Relaxed structures: Pbcn Mo2C(010) on Fm-3m Al(110)

4 cells of Mo2C(010) on 9 of Al(110), with [100] along [3-3-2]; the film is strained by +4.4% and −1.9% in the plane and −1.0% along its normal. The learned potential PET-MAD placed the film on the substrate, for up to three pairs of terminations. DFT then relaxed up to 6 Å on each side of the interface, with the rest of the substrate held and the rest of the film rigid, and the same atoms of each slab alone.

The strained slab of Pbcn Mo2C(010) alone (32 C and 64 Mo atoms), relaxed in r2SCAN+rVV10:
96
Lattice="8.4381 3.9777 0 -8.4381 7.9555 0 0 0 24" pbc="T T F"
C 2.997 1.435 6.682
C 7.216 3.424 6.682
C -3.332 4.418 6.682
C 0.887 6.407 6.682
Mo -1.116 1.454 6.864
Mo 3.103 3.443 6.864
Mo 0.78 4.399 6.863
Mo -3.225 6.426 6.864
Mo 5 6.388 6.863
Mo -5.548 7.382 6.863
Mo 0.994 8.415 6.864
Mo -1.329 9.371 6.863
C -0.168 2.927 8.132
C 4.052 4.916 8.132
C -2.277 7.899 8.132
C 1.942 9.888 8.132
Mo 1.605 1.84 8.326
Mo 5.824 3.829 8.326
Mo -1.941 4.012 8.325
Mo -4.724 4.823 8.325
Mo 2.279 6.001 8.325
Mo -0.505 6.812 8.326
Mo -4.05 8.984 8.325
Mo 0.169 10.973 8.325
C 0.887 0.44 9.746
Mo -0.89 1.569 9.709
C 5.106 2.429 9.746
Mo 3.329 3.558 9.709
Mo 0.554 4.283 9.709
C -1.222 5.412 9.746
Mo 4.773 6.272 9.709
Mo -2.999 6.541 9.709
Mo -5.775 7.266 9.709
C 2.997 7.401 9.746
Mo 1.22 8.53 9.709
Mo -1.556 9.255 9.709
Mo 1.556 1.793 11.248
Mo 5.775 3.782 11.248
Mo -1.893 4.06 11.248
Mo -4.772 4.776 11.248
Mo 2.326 6.049 11.247
Mo -0.553 6.765 11.248
Mo -4.002 9.032 11.247
Mo 0.217 11.021 11.248
C 1.942 3.921 11.268
C 6.161 5.91 11.268
C -4.387 6.904 11.268
C -0.168 8.893 11.268
C 2.995 1.434 12.728
Mo -0.832 1.561 12.738
C 7.214 3.423 12.728
Mo 3.387 3.55 12.738
Mo 0.497 4.291 12.738
C -3.333 4.418 12.728
Mo 4.716 6.28 12.738
C 0.886 6.406 12.728
Mo -2.942 6.533 12.738
Mo -5.831 7.274 12.738
Mo 1.277 8.522 12.738
Mo -1.612 9.263 12.738
C -0.17 2.926 14.213
C 4.049 4.915 14.213
C -2.279 7.898 14.213
C 1.94 9.887 14.213
Mo 1.6 1.798 14.271
Mo 5.819 3.787 14.271
Mo -1.936 4.06 14.268
Mo -4.729 4.781 14.271
Mo 2.283 6.049 14.268
Mo -0.51 6.77 14.271
Mo -4.046 9.032 14.268
Mo 0.173 11.021 14.268
Mo -0.864 1.573 15.696
Mo 3.355 3.562 15.696
Mo 0.526 4.278 15.699
Mo 4.745 6.267 15.699
Mo -2.973 6.545 15.696
Mo -5.803 7.262 15.699
Mo 1.246 8.534 15.696
Mo -1.584 9.25 15.699
C 0.886 0.44 15.788
C 5.105 2.429 15.788
C -1.224 5.412 15.788
C 2.995 7.401 15.788
Mo 1.769 1.928 17.04
Mo -2.105 3.932 17.039
Mo 5.988 3.917 17.04
Mo -4.56 4.911 17.04
Mo 2.114 5.921 17.039
Mo -0.341 6.9 17.04
Mo -4.215 8.904 17.039
Mo 0.004 10.893 17.039
C 1.941 3.924 17.289
C 6.16 5.913 17.289
C -4.388 6.908 17.289
C -0.168 8.896 17.289

The interface (81 Al, 32 C and 64 Mo atoms), relaxed in r2SCAN+rVV10:
177
Lattice="8.4381 3.9777 0 -8.4381 7.9555 0 0 0 38.4" pbc="T T F"
Al 0 0.001 7.447
Al -2.813 3.978 7.447
Al 0 3.978 7.447
Al 2.812 3.978 7.447
Al 5.625 3.978 7.447
Al -5.626 7.956 7.447
Al -2.813 7.956 7.447
Al 0 7.956 7.447
Al 2.812 7.956 7.447
Al -1.407 1.988 8.767
Al 1.405 1.988 8.767
Al 4.218 1.988 8.767
Al -4.22 5.965 8.767
Al -1.407 5.965 8.767
Al 1.405 5.965 8.767
Al 4.218 5.965 8.767
Al -1.407 9.943 8.767
Al 1.405 9.943 8.767
Al -2.812 3.976 10.239
Al 0.001 3.976 10.239
Al 2.814 3.976 10.239
Al 5.627 3.976 10.239
Al -8.437 7.954 10.239
Al -5.624 7.954 10.239
Al -2.812 7.954 10.239
Al 0.001 7.954 10.239
Al 2.814 7.954 10.239
Al -1.405 1.987 11.609
Al 1.407 1.987 11.609
Al -4.218 5.965 11.609
Al -1.405 5.965 11.609
Al 1.407 5.965 11.609
Al 4.22 5.965 11.609
Al -4.218 9.943 11.609
Al -1.405 9.943 11.609
Al 1.407 9.943 11.609
Al 0 0 13.05
Al -2.813 3.978 13.05
Al 0 3.978 13.05
Al 2.813 3.978 13.05
Al 5.625 3.978 13.05
Al -5.625 7.956 13.05
Al -2.813 7.956 13.05
Al 0 7.956 13.05
Al 2.813 7.955 13.05
Al -1.412 1.97 14.317
Al 1.459 5.891 14.534
Al 4.236 5.937 14.483
Al -1.365 6.028 14.491
Al -1.434 9.863 14.456
Al 1.418 9.903 14.497
Al 4.201 2.025 14.614
Al -4.24 6.081 14.578
Al 1.347 2.239 14.798
Al -8.389 7.94 15.729
Al -2.668 4.164 15.863
Al 2.946 7.953 15.857
Al 5.692 3.916 15.983
Al 0.109 7.746 16.012
Al -5.676 8.191 16.139
Al -2.937 7.806 16.186
Al 2.861 4.139 16.276
Al 0.059 4.701 16.52
Al -1.119 2.245 16.825
Al -1.24 9.757 17.073
Al 4.588 6.059 17.169
Al 1.693 9.992 17.178
Al -4.174 9.941 17.634
Al 1.396 2.378 17.791
Al -4.055 5.272 17.886
Al 1.827 6.577 17.877
Al -1.447 6.503 18.094
Al 8.031 4.114 18.242
Al 2.969 4.114 19.201
Al -6.323 8.063 19.247
Al 0.241 4.882 19.288
Al -3.665 7.414 19.28
Al 0.609 8.971 19.284
Al -1.669 2.242 19.369
Al 4.146 7.113 19.445
Al -2.117 10.212 19.43
C -0.737 3.622 20.495
Mo -2.467 4.787 20.544
C 1.357 10.575 20.515
Mo 1.055 2.533 20.579
Mo -5.302 5.545 20.57
C 3.489 5.575 20.583
Mo 1.742 6.703 20.615
Mo -1.107 7.506 20.634
C -2.793 8.649 20.579
Mo -4.574 9.73 20.552
Mo -0.375 11.704 20.743
Mo 5.243 4.527 20.765
C 0.345 1.178 22.048
C -1.795 6.115 22
C 2.433 8.125 22.006
Mo -1.412 2.358 22.094
C 4.514 3.119 22.069
Mo 2.748 4.274 22.075
Mo -0.035 4.941 22.065
Mo 4.184 6.944 22.119
Mo -3.557 7.296 22.073
Mo -6.335 7.935 22.068
Mo 0.677 9.277 22.064
Mo -2.152 9.924 22.14
Mo -2.466 4.774 23.538
Mo 0.983 2.509 23.591
Mo 5.189 4.509 23.59
C 1.37 4.635 23.612
Mo -5.335 5.486 23.55
C 5.609 6.623 23.617
Mo 1.77 6.75 23.573
Mo -1.127 7.468 23.577
C -4.952 7.607 23.611
C -0.708 9.595 23.624
Mo -4.564 9.72 23.585
Mo -0.313 11.725 23.613
C 6.651 4.131 25.049
Mo -0.092 5.008 25.044
C -3.896 5.132 25.043
C 0.322 7.107 25.047
Mo -3.483 7.228 25.046
C 2.433 2.139 25.054
Mo -1.385 2.264 25.06
Mo 2.831 4.255 25.055
Mo 4.137 7.008 25.057
Mo -6.41 7.98 25.052
Mo 0.73 9.211 25.055
Mo -2.185 9.977 25.064
Mo 1.041 2.506 26.607
C -0.731 3.631 26.564
Mo 5.26 4.495 26.607
Mo -2.503 4.758 26.608
Mo -5.287 5.49 26.607
C 3.487 5.62 26.564
Mo 1.716 6.747 26.608
Mo -1.068 7.479 26.607
C -2.841 8.603 26.564
Mo -4.612 9.73 26.608
C 1.378 10.592 26.564
Mo -0.393 11.719 26.608
C 0.325 1.144 28.034
Mo -1.466 2.301 28.025
C 4.544 3.133 28.034
Mo 2.753 4.29 28.025
Mo 0.005 4.961 28.024
C -1.785 6.117 28.034
Mo 4.224 6.95 28.024
Mo -3.576 7.274 28.025
Mo -6.324 7.945 28.024
C 2.434 8.105 28.034
Mo 0.643 9.262 28.025
Mo -2.105 9.933 28.024
Mo 0.929 2.458 29.598
Mo 5.148 4.446 29.598
C 1.379 4.62 29.628
Mo -2.383 4.796 29.599
Mo -5.4 5.441 29.598
C 5.598 6.609 29.628
Mo 1.836 6.785 29.599
Mo -1.18 7.43 29.598
C -4.95 7.604 29.628
C -0.731 9.593 29.628
Mo -4.493 9.768 29.599
Mo -0.274 11.757 29.599
Mo -1.306 2.094 30.818
Mo 2.913 4.082 30.818
Mo -0.155 5.159 30.817
Mo -3.416 7.066 30.818
Mo 4.064 7.148 30.817
Mo -6.483 8.143 30.817
Mo 0.803 9.055 30.818
Mo -2.264 10.132 30.817
C 2.434 2.134 31.139
C 6.653 4.123 31.139
C -3.895 5.118 31.139
C 0.325 7.107 31.139

The strained slab of Pbcn Mo2C(010) alone (32 C and 64 Mo atoms), relaxed in r2SCAN+rVV10:
96
Lattice="8.4381 3.9777 0 -8.4381 7.9555 0 0 0 24" pbc="T T F"
C -0.793 3.505 6.707
C 3.426 5.494 6.707
C -2.903 8.477 6.707
C 1.316 10.466 6.707
Mo 0.975 2.548 6.991
Mo -2.562 4.462 6.991
Mo 5.194 4.537 6.991
Mo -5.354 5.531 6.991
Mo 1.657 6.45 6.991
Mo -1.135 7.52 6.991
Mo -4.672 9.434 6.991
Mo -0.453 11.423 6.991
C 0.261 1.019 8.136
Mo -1.569 2.115 8.145
C 4.48 3.008 8.136
Mo 2.65 4.103 8.145
Mo -0.019 4.895 8.145
C -1.849 5.991 8.136
Mo 4.2 6.884 8.145
Mo -3.678 7.087 8.145
Mo -6.347 7.878 8.145
C 2.371 7.98 8.136
Mo 0.541 9.076 8.145
Mo -2.128 9.867 8.145
Mo 0.896 2.316 9.746
Mo 5.115 4.305 9.746
C 1.316 4.499 9.721
Mo -2.483 4.694 9.746
Mo -5.433 5.299 9.746
C 5.535 6.488 9.721
Mo 1.736 6.683 9.746
Mo -1.214 7.288 9.746
C -5.013 7.483 9.721
C -0.794 9.472 9.721
Mo -4.593 9.666 9.746
Mo -0.374 11.655 9.746
C 2.371 2.013 11.192
Mo -1.457 2.15 11.19
C 6.59 4.002 11.192
Mo 2.762 4.139 11.19
Mo -0.131 4.86 11.189
C -3.958 4.996 11.192
Mo 4.089 6.848 11.189
C 0.261 6.985 11.192
Mo -3.567 7.122 11.19
Mo -6.459 7.843 11.189
Mo 0.653 9.111 11.19
Mo -2.24 9.832 11.189
C -0.794 3.505 12.708
C 3.425 5.494 12.708
C -2.904 8.477 12.708
C 1.315 10.466 12.708
Mo 0.979 2.38 12.751
Mo 5.198 4.369 12.751
Mo -2.566 4.632 12.752
Mo -5.35 5.363 12.751
Mo 1.653 6.621 12.752
Mo -1.131 7.352 12.751
Mo -4.675 9.604 12.752
Mo -0.456 11.593 12.752
C 0.262 1.018 14.177
Mo -1.529 2.175 14.169
C 4.481 3.007 14.177
Mo 2.69 4.164 14.169
Mo -0.058 4.835 14.168
C -1.847 5.99 14.177
Mo 4.161 6.824 14.168
Mo -3.639 7.147 14.169
Mo -6.387 7.818 14.168
C 2.372 7.979 14.177
Mo 0.58 9.136 14.169
Mo -2.168 9.807 14.168
Mo 0.866 2.331 15.742
Mo 5.085 4.32 15.742
Mo -2.446 4.67 15.743
Mo -5.462 5.315 15.742
Mo 1.773 6.659 15.743
Mo -1.243 7.303 15.742
Mo -4.556 9.642 15.743
Mo -0.337 11.631 15.743
C 1.316 4.494 15.771
C 5.535 6.483 15.771
C -5.012 7.478 15.771
C -0.793 9.466 15.771
Mo -1.369 1.968 16.962
Mo 2.85 3.956 16.962
Mo -0.218 5.033 16.961
Mo -3.478 6.94 16.962
Mo 4.002 7.022 16.961
Mo -6.546 8.016 16.961
Mo 0.741 8.928 16.962
Mo -2.327 10.005 16.961
C 2.371 2.008 17.282
C 6.59 3.997 17.282
C -3.957 4.992 17.282
C 0.262 6.98 17.282
